Relaxed structures from a DFT study of amorphous Ir80Si20; melt-quenched

They can include metastable forms, forms that only their symmetry keeps from distorting, and reference structures, such as a clean host or a free molecule. Many lattices were held, and may come from another functional. Learned potentials proposed many of the starting structures, and made any amorphous part.

A cell of the glass (112 Ir and 28 Si atoms), relaxed in PBEsol with its volume free:
140
Lattice="12.5908 0 0 0 12.5908 0 0 0 12.5908" pbc="T T T"
Ir 8.165 0.135 0.011
Si 5.33 3.356 0.284
Ir 1.011 3.708 0.407
Ir 11.999 0.161 0.478
Si 5.047 10.765 0.451
Ir 9.38 8.351 0.597
Si 2.382 5.726 0.741
Ir 12.116 5.775 0.721
Ir 0.678 10.347 0.711
Ir 1.815 1.256 0.765
Ir 7.449 2.494 0.947
Ir 10.1 3.705 0.915
Ir 7.643 6.468 0.895
Ir 3.165 9.191 1.037
Ir 7.509 10.265 0.959
Ir 10.601 10.659 1.122
Si 4.17 1.029 1.273
Si 9.89 1.203 1.394
Ir 3.354 3.201 1.625
Ir 5.108 7.253 1.573
Ir 11.801 8.3 1.589
Ir 6.118 12.369 2.034
Ir 12.405 2.222 2.28
Ir 10.061 6.334 2.315
Si 0.977 12.107 2.268
Si 7.215 8.3 2.416
Ir 1.418 7.154 2.477
Ir 5.35 9.749 2.574
Ir 8.615 12.029 2.614
Ir 5.714 3.615 2.741
Si 11.446 4.359 2.744
Ir 8.151 4.472 2.729
Ir 3.692 5.528 2.788
Ir 3.536 11.779 2.751
Ir 1.285 4.374 2.978
Ir 9.175 9.537 3.042
Ir 1.771 9.92 3.134
Ir 11.145 12.539 3.077
Si 6.143 5.888 3.271
Ir 2.085 1.443 3.442
Ir 7.486 1.789 3.472
Ir 10.044 2.444 3.495
Ir 3.616 8.071 3.667
Ir 11.811 9.969 3.655
Ir 4.772 1.357 3.76
Si 10.647 7.946 4.011
Ir 8.232 6.991 4.14
Ir 12.194 6.153 4.182
Ir 0.695 12.012 4.644
Si 2.65 3.421 4.708
Ir 9.859 4.883 4.67
Ir 7.125 9.588 4.656
Ir 6.59 12.196 4.689
Ir 2.24 5.935 4.924
Ir 0.998 8.224 4.885
Ir 4.59 10.402 4.908
Si 11.595 1.335 5.008
Ir 9.266 0.219 5.064
Ir 12.316 3.638 5.109
Ir 4.753 4.689 5.125
Si 9.972 10.591 5.133
Si 6.307 2.95 5.18
Ir 5.65 7.153 5.264
Ir 3.232 12.579 5.355
Ir 8.723 2.762 5.804
Ir 7.425 5.065 5.923
Ir 2.135 10.292 5.946
Ir 1.292 1.629 6.035
Ir 10.494 7.106 6.208
Si 3.804 8.431 6.165
Ir 4.053 2.299 6.291
Si 7.803 7.803 6.299
Ir 12.002 9.671 6.347
Ir 0.265 6.083 6.689
Ir 11.462 12.335 6.828
Ir 6.644 1.305 6.88
Ir 1.804 4.062 6.905
Ir 7.767 11.409 6.858
Ir 5.985 9.216 7.025
Ir 3.682 6.164 7.064
Ir 9.439 9.356 7.072
Ir 11.329 2.444 7.232
Ir 5.086 11.757 7.196
Ir 9.818 4.707 7.258
Ir 1.703 8.219 7.438
Si 0.988 11.732 7.506
Ir 5.642 3.962 7.693
Ir 9.192 0.899 7.766
Ir 6.217 6.522 7.838
Ir 2.901 0.557 7.945
Si 7.891 3.355 8.049
Si 11.937 7.741 8.128
Ir 8.821 7.015 8.354
Ir 2.888 10.47 8.534
Ir 12.096 4.535 8.631
Ir 0.902 2.232 8.685
Si 5.259 1.563 8.808
Ir 3.361 3.139 8.826
Ir 4.247 8.122 8.798
Ir 1.779 5.826 8.936
Ir 10.142 11.164 8.866
Ir 0.128 9.966 8.956
Ir 7.855 9.666 9.09
Si 5.496 10.208 9.111
Ir 7.122 12.577 9.18
Ir 11.382 0.786 9.348
Ir 9.83 3.023 9.389
Ir 4.334 5.578 9.599
Ir 10.418 8.717 9.635
Si 10.12 5.487 9.681
Ir 7.676 4.96 9.943
Ir 1.259 12.33 9.926
Si 6.181 7.268 10.044
Ir 1.909 8.243 10.041
Ir 4.442 12.23 9.967
Si 9.159 0.1 10.42
Ir 5.438 3.258 10.43
Si 1.307 3.942 10.384
Ir 12.184 6.673 10.39
Ir 7.784 2.186 10.88
Ir 8.322 7.74 10.884
Ir 3.063 1.617 11.001
Ir 3.986 9.638 10.999
Si 1.552 10.305 11.127
Ir 0.367 1.783 11.23
Ir 6.526 10.927 11.184
Ir 11.683 10.924 11.182
Ir 11.609 4.093 11.301
Ir 9.092 10.348 11.427
Ir 10.371 1.76 11.704
Ir 3.295 4.292 11.661
Ir 3.589 7.113 11.746
Si 11.427 8.566 11.812
Ir 5.75 5.621 11.931
Ir 5.623 0.953 12.001
Ir 9.861 5.962 11.999
Ir 6.083 8.369 12.103
Si 7.993 4.371 12.257
Ir 3.062 11.809 12.319
Ir 1.118 7.722 12.471

A cell of the glass (112 Ir and 28 Si atoms), relaxed in PBEsol with its volume free:
140
Lattice="12.6095 0 0 0 12.6095 0 0 0 12.6095" pbc="T T T"
Ir 7.511 11.163 0.081
Ir 2.863 4.259 0.188
Ir 7.552 4.58 0.511
Ir 12.167 7.796 0.51
Ir 2.196 8.22 0.547
Si 4.451 1.232 0.703
Ir 0.607 2.849 0.71
Si 3.722 6.365 0.685
Si 10.385 9.56 0.685
Si 1.657 10.796 0.727
Ir 9.552 6.569 0.905
Ir 5.955 7.215 0.929
Ir 4.548 9.514 0.94
Ir 11.787 11.41 0.924
Ir 6.834 0.932 0.989
Si 10.766 3.069 1.134
Ir 11.979 5.241 1.183
Ir 5.237 3.399 1.412
Ir 1.248 0.444 1.472
Ir 3.496 11.738 2.019
Ir 2.815 2.452 2.062
Ir 9.361 11.59 2.057
Ir 8.955 1.725 2.18
Si 1.418 4.652 2.281
Ir 6.04 11.345 2.278
Ir 11.39 0.908 2.431
Ir 9.129 8.827 2.548
Ir 0.983 7.096 2.634
Si 7.053 4.11 2.689
Ir 9.486 4.328 2.672
Ir 11.942 9.191 2.748
Ir 3.663 5.127 2.754
Ir 3.83 7.733 2.762
Ir 1.947 9.613 2.815
Ir 7.595 6.396 2.877
Si 10.794 6.594 2.918
Ir 6.467 8.826 2.868
Ir 4.942 1.177 3.152
Ir 12.162 3.417 3.196
Ir 0.188 11.569 3.427
Si 7.242 0.472 3.561
Ir 2.337 0.59 3.967
Si 3.89 10.826 4.154
Ir 7.873 10.828 4.163
Ir 7.822 2.666 4.296
Ir 5.276 3.742 4.275
Ir 10.5 10.657 4.305
Ir 2.251 3.519 4.426
Ir 9.592 0.51 4.464
Ir 12.303 5.896 4.663
Ir 12.48 1.204 4.841
Ir 2.407 6.234 4.812
Ir 5.234 6.696 4.755
Ir 10.638 8.112 4.848
Ir 9.503 5.743 4.937
Ir 0.7 8.413 4.907
Si 7.089 5.201 5.049
Ir 7.945 7.905 4.976
Ir 10.303 3.122 5.076
Ir 5.841 9.505 5.249
Ir 5.566 12.113 5.208
Si 3.931 1.987 5.296
Ir 3.331 8.652 5.29
Ir 1.788 10.854 5.261
Si 0.028 3.592 5.521
Si 11.196 12.203 6.018
Ir 6.244 1.947 6.155
Ir 9.002 9.861 6.338
Ir 3.886 4.634 6.352
Ir 3.289 0.035 6.533
Ir 7.924 12.363 6.498
Ir 1.681 2.203 6.718
Ir 8.345 3.885 6.683
Si 9.395 1.631 6.775
Ir 11.673 9.986 6.786
Ir 1.285 5.021 6.925
Ir 10.937 4.906 6.952
Ir 12.26 7.276 7.013
Si 5.226 8.078 7.006
Ir 7.002 6.477 7.086
Ir 0.746 12.417 7.143
Si 2.596 7.083 7.179
Ir 9.545 7.415 7.167
Ir 4.24 10.304 7.243
Ir 11.671 2.115 7.32
Ir 1.6 9.307 7.302
Ir 6.814 10.209 7.749
Ir 4.072 2.248 7.86
Ir 5.981 4.003 7.879
Ir 5.622 12.607 7.918
Ir 4.586 6.182 8.315
Ir 7.593 1.792 8.389
Ir 10.994 12.265 8.444
Si 8.854 5.453 8.481
Si 2.336 3.756 8.616
Ir 9.924 9.716 8.749
Si 8.571 11.848 8.717
Ir 9.92 3.286 8.943
Ir 2.632 11.401 8.942
Ir 12.382 4.2 9.015
Ir 1.084 6.522 9.146
Ir 3.371 8.628 9.104
Ir 12.312 8.788 9.12
Ir 10.98 6.471 9.246
Si 0.295 11.062 9.237
Ir 1.946 1.272 9.264
Ir 6.05 8.232 9.38
Ir 6.781 5.702 9.684
Ir 8.583 7.635 9.81
Ir 5.114 10.746 9.82
Ir 12.059 1.72 9.859
Si 4.776 3.438 9.922
Si 7.687 3.359 10.122
Ir 4.402 0.911 10.244
Ir 9.461 0.944 10.172
Ir 3.178 5.259 10.3
Ir 7.817 10.166 10.275
Ir 6.862 0.103 10.444
Si 1.687 8.159 10.757
Ir 1.324 3.453 10.863
Ir 9.205 5.074 10.943
Ir 10.602 11.26 11.04
Ir 10.546 8.585 11.122
Ir 0.744 12.382 11.182
Ir 4.211 7.663 11.377
Ir 2.944 10.303 11.377
Ir 11.356 3.666 11.45
Ir 6.15 2.519 11.65
Si 11.32 6.155 11.588
Ir 0.218 9.85 11.589
Si 6.008 9.23 11.72
Ir 1.133 6.014 11.817
Si 7.434 6.53 11.815
Ir 5.303 5.066 11.863
Ir 2.52 1.49 11.983
Ir 11.325 1.064 12.278
Ir 8.915 2.565 12.265
Ir 5.029 11.8 12.287
Si 9.146 0.133 12.443
Ir 8.225 8.625 12.516

A cell of the glass (112 Ir and 28 Si atoms), relaxed in PBEsol with its volume free:
140
Lattice="12.5803 0 0 0 12.5803 0 0 0 12.5803" pbc="T T T"
Si 11.233 0.214 0.099
Ir 11.126 2.673 0.069
Ir 5.066 4.291 0.087
Si 7.833 11.596 0.08
Ir 2.039 4.386 0.195
Ir 5.479 12.352 0.368
Ir 1.82 9.998 0.668
Ir 11.748 10.499 0.818
Si 9.811 5.13 0.862
Ir 3.486 7.895 1.006
Ir 9.142 0.985 1.097
Ir 10.829 7.359 1.113
Ir 7.328 5.278 1.177
Si 5.905 9.023 1.228
Ir 2.848 12.507 1.249
Ir 6.587 2.072 1.297
Ir 0.551 1.282 1.434
Ir 12.168 4.821 1.442
Ir 8.184 8.327 1.728
Ir 3.444 2.635 1.758
Ir 9.185 10.854 1.896
Ir 3.56 5.421 2.122
Si 0.641 6.779 2.2
Ir 4.606 10.712 2.176
Ir 5.699 6.971 2.367
Si 1.242 3.376 2.462
Si 5.385 3.868 2.452
Ir 11.148 12.476 2.537
Ir 7.222 12.465 2.611
Ir 11.227 2.642 2.695
Ir 8.685 3.452 2.67
Ir 0.063 8.945 2.677
Si 2.667 9.647 2.818
Ir 4.777 0.607 2.945
Si 10.27 8.967 2.878
Ir 0.981 11.503 2.864
Ir 9.032 6.144 3.065
Ir 6.931 10.034 3.373
Ir 2.448 7.423 3.564
Ir 2.088 1.179 3.701
Si 10.94 4.932 3.697
Ir 9.29 1.14 3.839
Ir 6.852 4.963 3.876
Ir 6.691 2.167 4.019
Ir 0.671 5.379 4.095
Ir 2.942 3.943 4.187
Ir 4.7 8.922 4.188
Ir 11.16 7.283 4.401
Si 6.622 7.525 4.529
Ir 11.344 10.567 4.45
Si 11.706 0.998 4.564
Ir 4.443 6.068 4.598
Ir 3.473 11.437 4.567
Si 4.091 1.909 4.73
Ir 8.731 8.42 4.668
Ir 8.738 11.27 4.706
Ir 1.417 9.689 4.83
Ir 0.412 2.917 4.876
Ir 6.125 12.183 5.108
Ir 10.222 3.223 5.154
Ir 0.853 12.135 5.497
Si 7.946 1.062 5.814
Ir 5.17 3.761 5.812
Ir 9.208 5.866 5.765
Ir 0.784 7.31 5.888
Ir 7.812 3.652 5.965
Ir 3.276 7.911 6.081
Ir 6.754 9.752 6.131
Ir 6.52 6.02 6.32
Si 12.087 9.282 6.338
Ir 10.668 12.393 6.301
Ir 11.887 5.011 6.381
Si 4.311 10.042 6.409
Ir 2.11 1.754 6.513
Ir 1.896 4.45 6.503
Ir 9.775 9.831 6.666
Ir 4.753 1.202 6.807
Ir 10.881 7.42 7.186
Ir 12.015 2.097 7.283
Ir 4.074 5.751 7.261
Ir 2.989 11.938 7.29
Ir 8.192 7.747 7.395
Ir 1.73 9.612 7.422
Ir 8.231 11.841 7.439
Ir 9.313 1.877 7.604
Si 10.034 4.188 7.657
Si 0.777 0.119 7.782
Ir 5.406 8.036 7.765
Ir 5.604 11.587 7.811
Ir 6.49 2.778 7.968
Ir 3.694 3.283 7.999
Si 1.186 6.205 7.957
Ir 11.877 10.789 8.157
Ir 7.955 5.146 8.309
Ir 2.921 7.665 8.689
Ir 7.219 9.722 8.834
Si 10.177 12.463 8.778
Si 7.205 0.729 8.99
Ir 1.101 3.771 9.017
Ir 11.687 5.625 9.019
Ir 0.2 8.256 9.167
Ir 2.322 1.33 9.284
Si 9.518 6.735 9.258
Ir 9.87 9.14 9.284
Ir 3.779 10.196 9.279
Ir 11.07 3.033 9.59
Ir 4.929 1.37 9.733
Ir 12.338 0.574 9.783
Si 5.563 3.858 9.752
Ir 4.758 6.159 9.836
Ir 8.404 2.982 9.886
Ir 7.219 7.269 9.857
Ir 1.283 10.761 9.863
Si 5.284 8.639 10.234
Ir 1.945 5.947 10.374
Ir 8.623 11.258 10.35
Ir 5.854 11.47 10.44
Ir 3.369 3.679 10.528
Ir 11.249 11.004 10.812
Ir 9.877 0.994 10.908
Ir 9.806 4.924 10.975
Ir 11.053 7.386 11.045
Si 0.401 2.401 11.099
Ir 7.102 4.948 11.074
Ir 2.325 8.511 11.105
Ir 3.397 12.177 11.08
Ir 7.25 1.023 11.349
Ir 12.407 4.668 11.337
Si 0.092 9.184 11.484
Ir 7.131 9.372 11.807
Ir 2.371 1.773 12.069
Si 4.876 1.96 12.052
Si 3.55 6.11 12.072
Ir 8.619 7.014 12.097
Ir 4.35 9.957 12.065
Ir 0.873 12.122 12.054
Ir 5.778 6.993 12.243
Ir 9.716 9.38 12.185
Ir 8.523 3.239 12.519
Ir 0.695 6.92 12.482
